Relaxed point defects in Mg7Si8O24 (C2/m)

Each is one defect in a periodic cell, named by the atoms that it adds and removes. Nearby atoms may have rearranged, and its site needn't be the most stable one. Unless it was free, the lattice is the bulk crystal's, which may come from another functional.

Mg in place of one Si atom (Mg15O48Si15, charge -1, atomic moments summing to 0.9 μB), loosely relaxed in r2SCAN:
78
Lattice="9.611 0 -0.0463 4.8055 9.0602 -0.0232 -1.8295 0 10.3763" pbc="T T T"
O 8.088 6.883 -0.024
O 11.158 6.96 0.044
O 10.715 4.419 0.905
O 5.688 7.465 0.928
O 0.889 1.58 0.965
O 5.845 4.588 0.997
Si 2.487 1.525 1.221
Si 6.624 3.222 1.19
Si 11.384 5.835 1.215
Si 7.28 7.53 1.218
O 8.234 3.285 1.445
O 7.757 9.058 1.402
O 3.404 5.756 1.49
O 8.586 0.014 1.899
Mg 9.123 1.852 2.526
O 2.904 2.403 2.531
Mg 9.283 4.756 2.513
O 10.538 6.273 2.509
O 5.876 2.772 2.597
Mg 4.441 4.302 2.55
O 7.661 6.712 2.562
Mg 4.298 7.17 2.552
O 4.773 9.022 2.998
O 5.617 0.298 3.261
O 10.187 3.201 3.567
O 5.377 5.805 3.608
Si 6.183 1.649 3.783
Mg 10.843 7.638 3.761
Si 2.186 3.073 3.871
Si 6.977 5.974 3.866
O 3.05 4.4 4.019
O 7.855 4.646 3.953
O 7.794 1.676 4.119
O 12.776 7.487 4.134
O 2.383 2.082 5.148
O 5.424 2.206 5.116
Mg 8.722 3.293 5.116
Mg 3.878 5.831 5.152
O 7.175 6.917 5.177
Mg 13.358 9.053 5.22
O 10.237 7.203 5.47
O -0.02 1.607 6.139
O 9.631 4.641 6.248
O 4.796 7.449 6.202
O 4.839 4.489 6.326
Si 1.572 1.518 6.425
Si 5.661 3.128 6.416
Si 6.383 7.524 6.446
Si 10.448 6.01 6.471
O 7.27 3.257 6.672
O 6.851 9.058 6.688
O 2.453 5.783 6.751
O 7.672 0.005 7.195
Mg 8.237 1.822 7.697
O 4.911 2.431 7.747
O 1.97 2.458 7.709
Mg 3.431 4.293 7.743
Mg 8.266 4.8 7.732
O 6.796 6.612 7.745
Mg 3.421 7.242 7.739
O 9.678 6.464 7.917
O -0.821 0.012 8.346
O 9.226 3.214 8.719
O 4.415 5.838 8.785
O 9.618 9.045 8.832
Si 5.289 1.523 9.063
Si 1.213 3.103 9.053
Si 6.016 5.938 9.056
Si 10.078 7.506 9.11
O 2.061 4.438 9.209
O 6.834 4.573 9.162
O 6.882 1.605 9.325
O 11.685 7.451 9.315
O 1.446 2.112 10.315
O 4.525 2.173 10.342
Mg 7.793 3.216 10.264
Mg 2.961 5.829 10.31
Mg 3.014 9.052 10.261

Mg in place of one Si atom (Mg15O48Si15, charge -3, atomic moments summing to 2.5 μB), loosely relaxed in r2SCAN:
78
Lattice="9.611 0 -0.0463 4.8055 9.0602 -0.0232 -1.8295 0 10.3763" pbc="T T T"
O 3.307 2.214 0.031
Mg 4.794 5.837 -0.02
O 8.113 6.72 0.141
O 5.733 7.485 0.927
O 0.916 1.589 0.973
O 10.44 4.481 0.965
O 5.849 4.415 1.052
Si 2.502 1.501 1.235
Si 6.6 3.016 1.188
Mg 11.41 6.15 1.269
Si 7.29 7.534 1.273
O 7.848 9.05 1.346
O 8.195 3.114 1.472
O 3.625 5.868 1.541
O 13.174 9.058 1.529
Mg 9.168 1.542 2.517
O 5.807 2.37 2.504
Mg 4.449 4.451 2.534
Mg 4.335 7.455 2.522
O 2.882 2.321 2.589
Mg 9.226 4.726 2.573
O 7.604 6.806 2.684
O 10.348 6.424 2.864
O 10.178 3.186 3.546
O 5.128 9.024 3.496
O 10.508 9.035 3.622
O 5.358 5.841 3.687
Si 6.21 1.496 3.834
Si 2.172 3.057 3.881
O 7.785 4.606 3.943
Si 6.949 5.976 3.93
Si 10.911 7.476 3.939
O 3.021 4.402 3.987
O 7.794 1.613 4.091
O 12.531 7.401 4.091
O 5.42 2.184 5.079
Mg 8.715 3.217 5.088
Mg 3.88 5.836 5.126
Mg 3.883 9.02 5.112
O 2.407 2.159 5.215
O 7.221 6.777 5.318
O 10.211 7.104 5.355
O 0 1.622 6.154
O 9.68 4.584 6.196
O 4.792 7.416 6.172
O 4.875 4.506 6.265
Si 1.576 1.505 6.436
Si 5.686 3.135 6.373
Si 10.476 5.952 6.448
Si 6.365 7.506 6.48
O 7.289 3.229 6.638
O 6.867 9.038 6.592
O 7.484 0.001 6.729
O 2.476 5.82 6.706
Mg 8.271 1.548 7.684
O 4.903 2.518 7.71
Mg 3.505 4.395 7.75
Mg 8.31 4.696 7.721
Mg 3.419 7.498 7.745
O 1.979 2.352 7.776
O 9.665 6.466 7.797
O 6.757 6.714 7.853
O 4.855 0.026 8.516
O 9.239 3.182 8.738
O 4.238 9.054 8.676
O 4.432 5.851 8.823
Si 5.298 1.509 8.948
Si 10.025 7.564 8.997
Si 1.233 3.086 9.063
O 6.868 4.568 9.149
Si 6.03 5.942 9.12
O 6.881 1.594 9.229
O 2.076 4.437 9.153
O 11.633 7.449 9.23
O 9.096 7.21 10.204
O 4.509 2.067 10.253
Mg 7.726 3.105 10.254
Mg 2.97 9.018 10.295

Mg in place of one Si atom (Mg15O48Si15, charge -5, atomic moments summing to 0.8 μB), relaxed in r2SCAN:
78
Lattice="9.611 0 -0.0463 4.8055 9.0602 -0.0232 -1.8295 0 10.3763" pbc="T T T"
O 3.317 2.245 0.086
O 8.105 6.702 0.162
O 0.909 1.536 1.011
O 5.726 7.471 0.966
O 5.812 4.398 1.063
O 10.547 4.35 1.065
Si 6.585 3.006 1.182
Mg 11.356 6.014 1.18
Si 2.486 1.5 1.255
Si 7.289 7.545 1.276
O 7.868 9.052 1.351
O 8.349 0.013 1.535
O 8.17 3.088 1.471
O 3.606 5.913 1.513
Mg 9.166 1.543 2.511
O 5.792 2.318 2.47
Mg 4.395 4.489 2.507
Mg 9.352 4.651 2.525
Mg 4.287 7.482 2.493
O 2.878 2.248 2.653
O 7.581 6.863 2.715
O 10.344 6.465 2.796
O 5.07 9.015 3.498
O 10.171 3.127 3.641
O 10.511 9.036 3.64
O 5.376 5.783 3.7
Si 6.209 1.499 3.832
Si 2.168 3.041 3.903
O 7.858 4.626 3.91
Si 6.97 5.959 3.923
Si 10.909 7.464 3.903
O 3.013 4.394 3.982
O 7.79 1.651 4.059
O 12.526 7.37 4.055
O 5.405 2.241 5.035
Mg 8.718 3.213 5.104
Mg 3.872 5.845 5.122
Mg 13.41 9.036 5.052
O 2.432 2.195 5.276
O 7.199 6.74 5.339
O 10.181 7.046 5.293
O 0.009 1.621 6.169
O 9.688 4.577 6.232
O 4.779 7.43 6.16
O 4.849 4.514 6.268
Si 5.686 3.153 6.356
Si 10.473 5.96 6.442
Si 1.577 1.504 6.464
Si 6.346 7.508 6.483
O 7.386 0.05 6.581
O 7.281 3.285 6.592
O 6.885 9.032 6.552
O 2.469 5.827 6.684
Mg 8.295 1.367 7.707
O 4.921 2.516 7.686
Mg 8.317 4.641 7.739
Mg 3.404 7.719 7.721
O 1.984 2.303 7.828
Mg 3.5 4.457 7.752
O 9.673 6.505 7.78
O 6.734 6.759 7.873
O 4.862 0.052 8.522
O 9.25 3.163 8.732
O 4.429 5.837 8.847
O 4.341 9.044 8.826
Si 5.331 1.531 8.936
Si 10.035 7.589 8.998
Si 1.228 3.073 9.091
O 2.077 4.43 9.146
O 6.85 4.573 9.105
Si 6.026 5.949 9.125
O 6.902 1.625 9.243
O 11.644 7.472 9.218
O 4.502 2.096 10.216
O 9.115 7.233 10.202
Mg 7.793 3.175 10.304
Mg 2.964 5.863 10.342
Mg 3.048 9.031 10.307

Mg in place of one O atom (Mg15O47Si16, charge +2), loosely relaxed in r2SCAN:
78
Lattice="9.611 0 -0.0463 4.8055 9.0602 -0.0232 -1.8295 0 10.3763" pbc="T T T"
Mg 9.544 3.348 -0.016
Mg 4.772 5.796 0.016
O 11.08 6.934 -0.047
Mg 14.375 9.037 -0.03
O 6.291 2.092 0.055
O 5.679 7.422 0.944
O 5.726 4.467 1.123
O 10.544 4.594 1.12
Si 2.204 1.51 1.213
Si 11.355 5.963 1.241
Si 7.254 7.58 1.206
Si 6.541 3.115 1.304
O 2.921 0.03 1.505
O 8.157 3.249 1.538
O 3.348 5.857 1.535
O 8.679 0.084 1.916
O 2.806 2.487 2.435
O 7.705 6.564 2.402
Mg 4.343 4.301 2.584
Mg 9.19 4.815 2.607
O 10.586 6.603 2.579
Mg 4.316 7.294 2.583
Mg 9.03 1.857 2.676
O 5.78 2.518 2.668
O 0.139 0.059 3.106
O 5.694 0.013 3.632
O 10.113 3.244 3.631
O 5.333 5.869 3.613
Si 2.119 3.067 3.843
Si 6.939 6.028 3.817
Si 6.143 1.538 3.937
Si 10.98 7.548 3.865
O 2.975 4.398 4.048
O 7.793 4.708 4.063
O 12.579 7.48 4.13
O 7.74 1.624 4.22
O 7.162 7.141 5.021
Mg 8.671 0.016 5.125
O 2.358 2.001 5.089
O 10.196 6.944 5.147
Mg 8.656 3.311 5.18
Mg 3.861 5.785 5.16
O 5.372 2.083 5.252
O 4.761 7.458 6.125
O -0.049 1.634 6.153
O 4.796 4.465 6.337
O 9.622 4.603 6.333
Si 6.345 7.539 6.344
Si 1.532 1.56 6.387
Si 10.438 5.971 6.422
Si 5.623 3.11 6.484
O 7.228 3.268 6.748
O 2.43 5.836 6.743
O 1.932 0.013 6.929
O 7.879 0.025 7.335
O 6.759 6.616 7.642
O 1.925 2.422 7.729
Mg 8.216 1.864 7.79
Mg 3.428 4.301 7.792
Mg 8.232 4.827 7.763
O 9.669 6.644 7.754
Mg 3.396 7.24 7.786
O 4.89 2.488 7.863
O -0.652 0.047 8.533
O 9.177 3.289 8.826
O 4.39 5.841 8.821
O 4.753 0.021 8.873
Mg 1.563 0.087 9.04
Si 5.983 6.026 9.004
Si 1.164 3.096 9.069
Si 10.068 7.537 9.068
Si 5.282 1.549 9.15
O 2.058 4.383 9.288
O 6.867 4.75 9.283
O 11.659 7.461 9.33
O 6.881 1.627 9.437
O 1.333 1.821 10.136
O 6.179 7.313 10.078

Mg in place of one O atom (Mg15O47Si16, charge +4), loosely relaxed in r2SCAN:
78
Lattice="9.611 0 -0.0463 4.8055 9.0602 -0.0232 -1.8295 0 10.3763" pbc="T T T"
Mg 0.082 -0.001 0.022
O 5.669 7.345 0.936
O 0.863 1.714 0.96
Si 2.159 2.608 1.148
O 10.993 4.188 1.058
O 6.19 4.872 1.082
Si 6.965 6.452 1.126
Si 6.724 3.3 1.197
Si 11.53 5.759 1.174
O 8.308 3.357 1.519
O 3.503 5.699 1.544
O 13.445 9.057 1.923
Mg 9.187 1.791 2.542
O 5.847 2.683 2.504
O 10.651 6.375 2.482
O 2.922 2.524 2.576
O 7.727 6.537 2.555
Mg 4.382 7.265 2.566
Mg 9.228 4.763 2.743
Mg 4.419 4.292 2.769
O 4.895 9.059 3.14
O 10.446 9.058 3.363
Si 6.192 1.544 3.703
O 10.185 3.212 3.659
O 5.381 5.846 3.684
Si 11 7.512 3.678
Si 6.982 5.981 3.948
Si 2.176 3.079 3.97
O 12.553 7.434 4.034
O 7.747 1.624 4.056
O 2.972 4.439 4.14
O 7.78 4.622 4.115
O 5.273 1.865 5.049
O 10.079 7.192 5.027
Mg 8.67 0 5.076
O 2.481 1.912 5.108
O 7.29 7.152 5.085
Mg 8.685 3.221 5.159
Mg 3.88 5.837 5.184
Mg 8.749 9.041 5.196
O 0.016 1.602 6.09
O 4.822 7.456 6.067
O 4.724 4.275 6.249
O 9.528 4.785 6.225
Si 1.569 1.519 6.438
Si 5.557 2.914 6.372
Si 10.365 6.143 6.352
Si 6.373 7.542 6.416
O 7.166 3.105 6.551
O 2.362 5.955 6.575
O 2.207 0 6.65
O 12.511 9.059 7.015
O 4.876 2.079 7.62
Mg 3.283 4.37 7.606
Mg 8.088 4.687 7.583
O 6.762 6.543 7.645
O 9.681 6.982 7.596
Mg 8.142 1.763 7.696
O 1.959 2.515 7.67
Mg 3.336 7.295 7.722
O -0.791 -0.001 8.216
O 9.129 3.24 8.657
O 4.325 5.819 8.682
Si 1.129 3.232 8.929
Si 5.936 5.827 8.908
O 6.701 4.435 8.994
O 1.897 4.623 9.018
Si 5.239 1.5 9.112
Si 10.044 7.557 9.089
O 9.457 9.059 9.239
O 6.839 1.541 9.345
O 11.644 7.517 9.322
O 4.537 2.48 10.238
Mg 7.614 3.197 10.17
Mg 2.809 5.862 10.194
O 9.342 6.579 10.216
O 6.216 6.59 10.331
O 1.41 2.468 10.352

Mg in place of one O atom (Mg15O47Si16, charge -2), loosely relaxed in r2SCAN:
78
Lattice="9.611 0 -0.0463 4.8055 9.0602 -0.0232 -1.8295 0 10.3763" pbc="T T T"
O 3.114 2.215 0.219
O 5.671 7.384 1.004
O 5.783 4.484 1.092
O 10.522 4.587 1.109
Si 6.574 3.096 1.248
Si 11.369 5.957 1.153
Si 7.235 7.546 1.241
O 2.888 0.054 1.303
O 8.362 0.069 1.437
O 3.35 5.779 1.421
Si 2.119 1.586 1.503
O 8.184 3.191 1.492
O 10.631 6.72 2.413
O 7.725 6.658 2.509
Mg 9.123 1.415 2.625
O 5.777 2.472 2.564
Mg 4.389 4.451 2.565
Mg 9.199 4.597 2.596
Mg 4.385 7.742 2.602
O 2.833 2.222 2.86
O 5.696 0.023 3.629
O 5.349 5.893 3.601
O 10.156 3.237 3.722
O 0.439 0.054 3.758
Si 6.948 5.982 3.839
Si 11.025 7.557 3.772
Si 6.182 1.548 3.875
O 3.001 4.458 4.004
O 7.761 4.612 3.97
O 12.604 7.448 4.032
O 7.762 1.671 4.121
Si 2.14 3.106 4.07
O 10.193 6.817 4.95
Mg 8.66 0.024 5.15
O 5.349 2.191 5.107
Mg 3.886 5.884 5.123
Mg 8.672 3.229 5.171
O 7.227 6.89 5.157
O 2.369 2.444 5.575
O 4.783 7.424 6.194
O -0.053 1.666 6.288
O 4.852 4.499 6.299
O 9.604 4.628 6.311
Si 10.443 5.999 6.332
Si 5.63 3.1 6.423
Si 6.367 7.529 6.351
Si 1.503 1.51 6.574
O 6.868 9.049 6.627
O 7.372 0.009 6.656
O 7.227 3.222 6.704
O 2.432 5.872 6.652
O 9.686 6.755 7.6
Mg 8.16 1.433 7.708
Mg 3.474 4.523 7.707
Mg 8.204 4.69 7.73
O 6.788 6.678 7.712
Mg 3.405 7.669 7.713
O 4.854 2.442 7.752
O 1.777 1.941 8.17
O 4.396 5.934 8.805
O 4.738 0.02 8.883
O 9.17 3.301 8.858
O -0.446 0.058 8.952
Si 5.993 6.047 9.019
Si 10.091 7.546 8.967
Si 5.282 1.546 9.07
O 2.099 4.357 9.127
Si 1.129 3.094 9.213
O 6.804 4.695 9.227
O 11.675 7.435 9.22
O 6.876 1.65 9.306
Mg 1.339 0.299 9.564
O 9.269 6.792 10.147
O 6.25 7.158 10.233
O 4.449 2.181 10.304
Mg 7.697 3.293 10.318
Mg 2.954 5.83 10.335
Mg 12.502 8.997 10.281

Mg in place of one O atom (Mg15O47Si16, charge -4), loosely relaxed in r2SCAN:
78
Lattice="9.611 0 -0.0463 4.8055 9.0602 -0.0232 -1.8295 0 10.3763" pbc="T T T"
Mg 9.624 3.212 -0.03
Mg 4.82 5.849 -0.005
Mg 0.153 0 0.057
O 3.334 2.458 0.097
O 8.142 6.602 0.072
O 1.019 1.749 1.126
O 5.831 7.316 1.104
Si 6.474 2.981 1.173
O 5.557 4.295 1.229
O 10.363 4.763 1.203
Si 11.282 6.077 1.153
Si 2.651 1.729 1.414
O 8.064 3.168 1.43
Si 7.464 7.333 1.391
O 13.213 9.059 1.415
O 3.261 5.891 1.454
Mg 4.352 0.005 2.112
O 10.646 7.07 2.336
O 5.839 1.979 2.351
Mg 9.268 1.345 2.57
O 2.855 2.942 2.616
Mg 4.104 4.548 2.596
Mg 8.909 4.513 2.57
O 7.661 6.119 2.592
Mg 4.465 7.715 2.595
O 10.04 3.258 3.666
O 5.235 5.805 3.689
O 0.49 0.001 3.784
O 5.601 -0.001 3.795
Si 11.079 7.544 3.846
Si 6.273 1.515 3.865
Si 2.025 3.311 3.993
Si 6.831 5.751 3.969
O 7.836 1.568 4.09
O 12.642 7.493 4.069
O 7.522 4.327 4.177
O 2.717 4.735 4.201
O 10.221 6.744 4.944
O 5.414 2.321 4.959
Mg -0.858 0 5.223
O 2.369 2.302 5.24
Mg 8.701 3.124 5.204
Mg 3.897 5.937 5.229
O 7.175 6.761 5.216
O 4.821 7.439 6.245
O 0.016 1.623 6.267
O 4.866 4.484 6.307
O 9.674 4.576 6.283
Si 5.692 3.108 6.371
Si 10.498 5.952 6.353
Si 6.407 7.527 6.437
Si 1.602 1.535 6.461
O 2.142 0.001 6.596
O 7.38 0.001 6.601
O 7.279 3.158 6.67
O 2.476 5.903 6.696
O 4.921 2.345 7.615
O 9.726 6.71 7.599
Mg 3.449 4.458 7.726
Mg 8.254 4.602 7.701
Mg 8.253 1.357 7.755
O 1.998 2.398 7.809
O 6.803 6.663 7.785
Mg 3.447 7.706 7.779
O 4.825 0 8.799
O 9.235 3.261 8.798
O 4.43 5.797 8.823
O -0.466 0.001 8.902
Si 5.343 1.523 8.975
Si 6.032 5.886 9.049
Si 10.149 7.537 8.956
Si 1.225 3.174 9.073
O 6.839 4.501 9.073
O 2.032 4.56 9.098
O 6.905 1.645 9.283
O 11.712 7.416 9.262
O 4.434 2.212 10.133
O 9.241 6.853 10.117

Mg in place of one O atom (Mg15O47Si16, charge +3, atomic moments summing to 0.5 μB), loosely relaxed in r2SCAN:
78
Lattice="9.611 0 -0.0463 4.8055 9.0602 -0.0232 -1.8295 0 10.3763" pbc="T T T"
Mg 9.476 3.417 -0.033
Mg 4.764 5.784 0.01
O 6.287 2.097 0.06
O 5.691 7.43 0.919
O 5.722 4.476 1.136
O 10.562 4.56 1.136
Si 11.353 5.953 1.227
Si 7.262 7.526 1.202
Si 2.468 1.452 1.306
Si 6.53 3.119 1.311
O 8.152 3.259 1.537
O 3.349 5.89 1.527
O 7.785 9.018 1.572
O 8.795 0.182 1.795
O 7.702 6.512 2.393
O 2.818 2.491 2.486
O 10.583 6.617 2.548
Mg 4.359 4.382 2.603
Mg 9.183 4.821 2.616
Mg 4.317 7.368 2.563
Mg 8.941 1.881 2.739
O 5.776 2.508 2.67
O 0.247 0.144 2.987
O 5.653 0.015 3.637
O 10.097 3.247 3.631
O 5.319 5.906 3.607
Si 6.929 6.008 3.817
Si 10.974 7.555 3.84
Si 2.096 3.11 3.884
Si 6.11 1.534 3.952
O 2.953 4.441 4.033
O 7.762 4.674 4.059
O 12.583 7.536 4.09
O 7.711 1.596 4.25
O 7.171 7.114 5.016
O 2.352 2.062 5.125
O 10.214 6.908 5.114
Mg 8.639 0.021 5.18
Mg 8.632 3.315 5.202
Mg 3.859 5.804 5.158
O 5.352 2.1 5.26
O 4.75 7.47 6.104
O -0.065 1.638 6.165
O 4.796 4.478 6.344
O 9.64 4.577 6.337
Si 6.339 7.544 6.316
Si 1.517 1.565 6.394
Si 10.438 5.958 6.406
Si 5.621 3.121 6.493
O 2.428 5.826 6.738
O 7.228 3.275 6.757
O 1.936 0.017 6.881
O 7.894 0.026 7.396
O 6.735 6.67 7.649
O 9.642 6.642 7.718
Mg 8.204 1.876 7.797
O 1.903 2.364 7.78
Mg 3.43 4.297 7.801
Mg 8.249 4.84 7.762
Mg 3.394 7.221 7.771
O 4.902 2.491 7.876
O -0.631 0.004 8.568
O 4.379 5.843 8.828
O 4.76 0.015 8.889
O 9.167 3.264 8.872
Mg 1.611 0.038 8.958
Si 5.969 6.045 8.99
Si 10.044 7.514 9.045
Si 1.153 3.079 9.089
Si 5.288 1.547 9.163
O 6.861 4.774 9.248
O 2.06 4.347 9.312
O 11.636 7.409 9.297
O 6.897 1.629 9.463
O 6.187 7.32 10.081
O 1.325 1.779 10.179
Mg 12.511 8.947 10.234
O 9.226 6.884 10.291

Mg in place of one O atom (Mg15O47Si16, charge +1, atomic moments summing to 0.5 μB), loosely relaxed in r2SCAN:
78
Lattice="9.611 0 -0.0463 4.8055 9.0602 -0.0232 -1.8295 0 10.3763" pbc="T T T"
O 6.316 2.138 0.015
Mg 4.768 5.818 -0.022
O 5.707 7.358 0.981
O 5.733 4.488 1.122
O 10.557 4.542 1.125
Si 11.367 5.931 1.199
Si 7.278 7.489 1.221
Si 2.469 1.483 1.294
Si 6.544 3.127 1.28
O 7.795 9.02 1.449
O 8.165 3.267 1.535
O 3.359 5.866 1.533
O 8.841 0.187 1.736
O 7.73 6.562 2.483
O 10.592 6.635 2.495
O 2.814 2.435 2.555
O 5.774 2.495 2.618
Mg 4.388 4.39 2.617
Mg 9.194 4.82 2.632
Mg 4.349 7.384 2.563
Mg 8.983 1.877 2.723
O 0.344 0.178 2.868
O 5.675 0.016 3.624
O 5.34 5.909 3.637
O 10.114 3.257 3.651
Si 10.99 7.547 3.813
Si 6.123 1.547 3.926
Si 2.111 3.096 3.93
Si 6.948 6.02 3.88
O 12.6 7.517 4.027
O 2.986 4.424 4.058
O 7.779 4.676 4.09
O 7.724 1.63 4.179
O 10.2 6.83 5.024
O 7.169 7.113 5.087
O 2.334 2.059 5.176
O 5.328 2.186 5.168
Mg 8.645 3.275 5.242
Mg 3.872 5.84 5.202
Mg 8.391 0.023 5.299
O 4.748 7.528 6.123
O -0.075 1.586 6.185
O 4.823 4.478 6.37
O 9.662 4.591 6.352
Si 10.455 5.991 6.394
Si 6.327 7.577 6.38
Si 1.5 1.546 6.451
Si 5.634 3.094 6.487
O 7.239 3.212 6.746
O 2.444 5.893 6.722
O 7.261 0.015 6.829
O 1.968 0.026 6.944
O 6.724 6.673 7.687
O 9.665 6.697 7.679
Mg 8.167 1.449 7.778
O 1.896 2.405 7.79
O 4.906 2.426 7.83
Mg 3.401 4.44 7.778
Mg 8.235 4.687 7.754
Mg 3.362 7.623 7.759
O 4.352 5.917 8.816
O -0.364 0.044 8.942
O 9.148 3.209 8.87
O 4.685 0.006 8.955
Si 5.947 6.014 8.997
Si 10.064 7.535 9.019
Mg 1.533 0.025 9.136
Si 5.296 1.515 9.128
Si 1.139 3.11 9.094
O 6.794 4.691 9.2
O 2.006 4.427 9.27
O 11.646 7.475 9.324
O 6.891 1.573 9.462
O 9.263 6.821 10.242
O 6.263 7.152 10.189
O 1.427 1.943 10.275
Mg 7.652 3.366 10.295
Mg 3.036 8.949 10.292

Mg in place of one O atom (Mg15O47Si16, charge -1, atomic moments summing to 0.8 μB), loosely relaxed in r2SCAN:
78
Lattice="9.611 0 -0.0463 4.8055 9.0602 -0.0232 -1.8295 0 10.3763" pbc="T T T"
O 3.131 2.219 0.207
O 5.679 7.381 0.991
O 5.767 4.479 1.086
O 10.555 4.578 1.111
Si 11.372 5.961 1.171
Si 7.247 7.542 1.222
O 2.889 0.052 1.304
Si 6.57 3.104 1.254
Si 2.136 1.593 1.471
O 8.186 3.204 1.507
O 3.364 5.839 1.464
O 8.47 0.077 1.581
O 10.608 6.688 2.445
O 7.723 6.637 2.487
Mg 9.119 1.606 2.627
O 5.778 2.481 2.576
Mg 4.383 4.401 2.569
Mg 9.211 4.671 2.601
Mg 4.34 7.521 2.565
O 2.822 2.227 2.847
O 0.337 0.027 3.551
O 5.702 0.019 3.627
O 5.341 5.885 3.586
O 10.14 3.22 3.701
Si 6.944 5.978 3.828
Si 11.003 7.547 3.796
Si 6.171 1.55 3.886
O 2.983 4.465 3.999
O 7.768 4.62 3.984
O 12.589 7.438 4.036
O 7.758 1.669 4.124
Si 2.131 3.111 4.06
O 10.178 6.817 4.981
Mg 8.579 0.014 5.139
O 5.345 2.19 5.12
Mg 3.88 5.869 5.138
O 7.204 6.937 5.113
Mg 8.665 3.238 5.184
O 2.359 2.429 5.549
O 4.784 7.459 6.149
O -0.048 1.622 6.236
O 4.858 4.501 6.301
O 9.627 4.609 6.319
Si 6.369 7.53 6.348
Si 5.635 3.102 6.432
Si 10.451 5.99 6.354
Si 1.506 1.51 6.572
O 6.875 9.05 6.617
O 7.347 0.01 6.671
O 7.234 3.215 6.711
O 2.442 5.881 6.666
O 9.688 6.723 7.634
Mg 8.164 1.431 7.709
Mg 3.481 4.519 7.717
Mg 8.212 4.691 7.732
O 6.782 6.662 7.69
Mg 3.405 7.674 7.717
O 4.864 2.458 7.772
O 1.777 1.959 8.154
O 4.395 5.941 8.8
O 4.726 0.021 8.888
O -0.42 0.06 8.94
O 9.163 3.286 8.852
Si 5.994 6.046 9.01
Si 10.089 7.55 8.978
Si 5.284 1.543 9.074
O 2.086 4.373 9.131
Si 1.126 3.103 9.205
O 6.806 4.695 9.227
O 6.878 1.617 9.349
O 11.672 7.471 9.257
Mg 1.373 0.296 9.542
O 9.279 6.827 10.189
O 6.263 7.161 10.217
O 4.467 2.152 10.334
Mg 7.704 3.306 10.311
Mg 2.957 5.828 10.322
Mg 2.964 9.007 10.344

Mg in place of one O atom (Mg15O47Si16, charge -3, atomic moments summing to 0.6 μB), loosely relaxed in r2SCAN:
78
Lattice="9.611 0 -0.0463 4.8055 9.0602 -0.0232 -1.8295 0 10.3763" pbc="T T T"
Mg 0.057 0 0.028
Mg 9.621 3.219 -0.018
Mg 4.818 5.842 0.007
O 3.36 2.286 0.091
O 8.167 6.774 0.067
O 0.981 1.677 1.12
O 5.793 7.389 1.099
Si 6.488 2.966 1.172
O 10.383 4.778 1.238
Si 11.296 6.093 1.151
O 5.577 4.282 1.262
Si 2.587 1.625 1.375
O 8.073 3.165 1.447
Si 7.4 7.438 1.352
O 13.111 9.059 1.412
O 3.27 5.896 1.471
Mg 9.622 9.058 1.861
O 5.83 1.905 2.315
O 10.637 7.152 2.296
Mg 9.205 1.354 2.568
O 2.902 2.716 2.637
Mg 4.124 4.518 2.605
Mg 8.929 4.542 2.58
O 7.709 6.345 2.614
Mg 4.403 7.707 2.592
O 10.062 3.226 3.642
O 0.456 0.001 3.746
O 5.257 5.834 3.665
O 5.596 0 3.845
Si 6.254 1.514 3.886
Si 11.061 7.546 3.865
Si 2.045 3.22 3.977
Si 6.852 5.841 3.953
O 7.816 1.601 4.094
O 7.583 4.421 4.097
O 2.776 4.64 4.121
O 12.623 7.459 4.072
O 5.403 2.382 4.931
O 10.21 6.682 4.913
Mg -0.862 0.001 5.222
Mg 8.696 3.153 5.193
Mg 3.891 5.908 5.216
O 7.177 6.787 5.24
O 2.371 2.275 5.263
O 4.804 7.434 6.245
O -0.002 1.627 6.269
O 4.851 4.506 6.325
O 9.659 4.554 6.302
Si 10.483 5.926 6.349
Si 5.676 3.134 6.37
Si 1.583 1.529 6.477
Si 6.389 7.533 6.454
O 2.118 0.001 6.621
O 7.36 0.001 6.593
O 7.264 3.196 6.667
O 2.46 5.866 6.692
O 4.911 2.355 7.608
O 9.716 6.701 7.589
Mg 8.242 1.355 7.748
Mg 8.258 4.603 7.736
O 1.992 2.386 7.821
Mg 3.452 4.457 7.761
O 6.797 6.675 7.797
Mg 3.437 7.706 7.771
O 4.818 -0.001 8.797
O -0.498 0.001 8.917
O 9.248 3.256 8.857
O 4.443 5.802 8.882
Si 10.137 7.534 8.939
Si 5.332 1.526 8.96
Si 1.239 3.117 9.106
Si 6.045 5.943 9.082
O 2.064 4.491 9.185
O 6.871 4.57 9.16
O 6.891 1.661 9.28
O 11.698 7.399 9.258
O 4.425 2.201 10.134
O 9.231 6.862 10.116
